Relaxed structures: Mn5B3

One point defect at a time was put into Mn5B3: B vacancy (10-fold site); B vacancy (9-fold site). The perfect cell has 32 atoms. Its lattice was held, and the atoms relaxed.

Mn5B3 (Fmmm), spin-polarized, relaxed in r2SCAN:
{"group": "Fmmm", "cell": {"a": 7.598, "b": 7.598, "c": 10.11}, "sites": [["B", "8f", 0.25, 0.25, 0.25], ["B", "8g", 0.1186, 0, 0], ["B", "8h", 0, 0.1186, 0.5], ["Mn", "8e", 0.25, 0.25, 0], ["Mn", "16m", 0, 0.1717, 0.1444], ["Mn", "16n", 0.1715, 0, 0.3556]]}

Mn5B3 (Fmmm), spin-polarized, relaxed in r2SCAN+rVV10:
{"group": "Fmmm", "cell": {"a": 7.578, "b": 7.578, "c": 10.071}, "sites": [["B", "8f", 0.25, 0.25, 0.25], ["B", "8g", 0.1189, 0, 0], ["B", "8h", 0, 0.1189, 0.5], ["Mn", "8e", 0.25, 0.25, 0], ["Mn", "16m", 0, 0.1712, 0.1447], ["Mn", "16n", 0.1714, 0, 0.3553]]}

A neutral B vacancy (10-fold site) in Mn5B3 (Fmmm), 32-atom cell, spin-polarized, relaxed in r2SCAN:
{"group": "C222", "cell": {"a": 7.598, "b": 10.11, "c": 7.598}, "sites": [["B", "2a", 0, 0, 0], ["B", "2c", 0, 0.5, 0.5], ["B", "2d", 0, 0, 0.5], ["B", "4k", 0.25, 0.25, 0.6301], ["B", "4k", 0.25, 0.25, 0.868], ["B", "8l", 0.1312, 0.2487, 0.2487], ["Mn", "4g", 0, 0.2427, 0], ["Mn", "4h", 0, 0.2489, 0.5], ["Mn", "8l", 0.0764, 0.3923, 0.7483], ["Mn", "8l", 0.0801, 0.1044, 0.7486], ["Mn", "8l", 0.2484, 0.3934, 0.0761], ["Mn", "8l", 0.2491, 0.3948, 0.42]]}

A neutral B vacancy (10-fold site) in Mn5B3 (Fmmm), 32-atom cell, spin-polarized, relaxed in PBEsol (doubtful: it relaxed to a cell whose proportions differ from the given one's by over 8%):
{"group": "C222", "cell": {"a": 7.489, "b": 9.843, "c": 7.489}, "sites": [["B", "2a", 0, 0, 0], ["B", "2c", 0, 0.5, 0.5], ["B", "2d", 0, 0, 0.5], ["B", "4k", 0.25, 0.25, 0.6287], ["B", "4k", 0.25, 0.25, 0.8717], ["B", "8l", 0.1285, 0.2497, 0.2478], ["Mn", "4g", 0, 0.2453, 0], ["Mn", "4h", 0, 0.2499, 0.5], ["Mn", "8l", 0.0781, 0.3969, 0.7504], ["Mn", "8l", 0.0839, 0.1028, 0.7496], ["Mn", "8l", 0.2483, 0.3976, 0.0787], ["Mn", "8l", 0.2493, 0.3963, 0.417]]}

A neutral B vacancy (10-fold site) in Mn5B3 (Fmmm), 32-atom cell, spin-polarized, relaxed in r2SCAN+rVV10:
{"group": "C222", "cell": {"a": 7.578, "b": 10.071, "c": 7.578}, "sites": [["B", "2a", 0, 0, 0], ["B", "2c", 0, 0.5, 0.5], ["B", "2d", 0, 0, 0.5], ["B", "4k", 0.25, 0.25, 0.63], ["B", "4k", 0.25, 0.25, 0.8685], ["B", "8l", 0.1309, 0.2487, 0.2486], ["Mn", "4g", 0, 0.2428, 0], ["Mn", "4h", 0, 0.2492, 0.5], ["Mn", "8l", 0.0767, 0.3928, 0.7489], ["Mn", "8l", 0.0803, 0.1042, 0.7486], ["Mn", "8l", 0.2481, 0.3939, 0.0763], ["Mn", "8l", 0.2492, 0.395, 0.4198]]}

A neutral B vacancy (9-fold site) in Mn5B3 (Fmmm), 32-atom cell, spin-polarized, relaxed in r2SCAN:
{"group": "Cmm2", "cell": {"a": 7.598, "b": 10.11, "c": 7.598}, "sites": [["B", "2a", 0, 0, 0.632], ["B", "2a", 0, 0, 0.8705], ["B", "2b", 0, 0.5, 0.3726], ["B", "4c", 0.25, 0.25, 0.0008], ["B", "4c", 0.25, 0.25, 0.4987], ["B", "4d", 0.1178, 0.5, 0.7506], ["B", "4d", 0.1202, 0, 0.2498], ["Mn", "4d", 0.2442, 0.5, 0.0015], ["Mn", "4d", 0.2495, 0.5, 0.5005], ["Mn", "4e", 0, 0.1433, 0.4222], ["Mn", "4e", 0, 0.1436, 0.0789], ["Mn", "4e", 0, 0.3512, 0.915], ["Mn", "4e", 0, 0.3557, 0.5785], ["Mn", "8f", 0.1689, 0.3568, 0.2506], ["Mn", "8f", 0.1724, 0.1436, 0.7502]]}

A neutral B vacancy (9-fold site) in Mn5B3 (Fmmm), 32-atom cell, spin-polarized, relaxed in PBEsol (doubtful: it relaxed to a cell whose proportions differ from the given one's by over 8%):
{"group": "Cmm2", "cell": {"a": 7.489, "b": 9.843, "c": 7.489}, "sites": [["B", "2a", 0, 0, 0.6294], ["B", "2a", 0, 0, 0.8741], ["B", "2b", 0, 0.5, 0.3706], ["B", "4c", 0.25, 0.25, 0.0013], ["B", "4c", 0.25, 0.25, 0.4979], ["B", "4d", 0.1205, 0.5, 0.7516], ["B", "4d", 0.1238, 0, 0.249], ["Mn", "4d", 0.2449, 0.5, 0.0023], ["Mn", "4d", 0.2487, 0.5, 0.4988], ["Mn", "4e", 0, 0.1454, 0.4182], ["Mn", "4e", 0, 0.148, 0.0824], ["Mn", "4e", 0, 0.3531, 0.5816], ["Mn", "4e", 0, 0.3541, 0.9195], ["Mn", "8f", 0.1649, 0.3544, 0.2479], ["Mn", "8f", 0.1687, 0.1462, 0.7501]]}

A neutral B vacancy (9-fold site) in Mn5B3 (Fmmm), 32-atom cell, spin-polarized, relaxed in r2SCAN+rVV10:
{"group": "Cmm2", "cell": {"a": 7.578, "b": 10.071, "c": 7.578}, "sites": [["B", "2a", 0, 0, 0.6317], ["B", "2a", 0, 0, 0.871], ["B", "2b", 0, 0.5, 0.3723], ["B", "4c", 0.25, 0.25, 0.0009], ["B", "4c", 0.25, 0.25, 0.4988], ["B", "4d", 0.1181, 0.5, 0.7506], ["B", "4d", 0.1205, 0, 0.2497], ["Mn", "4d", 0.244, 0.5, 0.0015], ["Mn", "4d", 0.2495, 0.5, 0.5004], ["Mn", "4e", 0, 0.1435, 0.422], ["Mn", "4e", 0, 0.144, 0.0793], ["Mn", "4e", 0, 0.3514, 0.9153], ["Mn", "4e", 0, 0.3556, 0.5786], ["Mn", "8f", 0.1686, 0.3566, 0.2504], ["Mn", "8f", 0.1721, 0.1439, 0.7502]]}
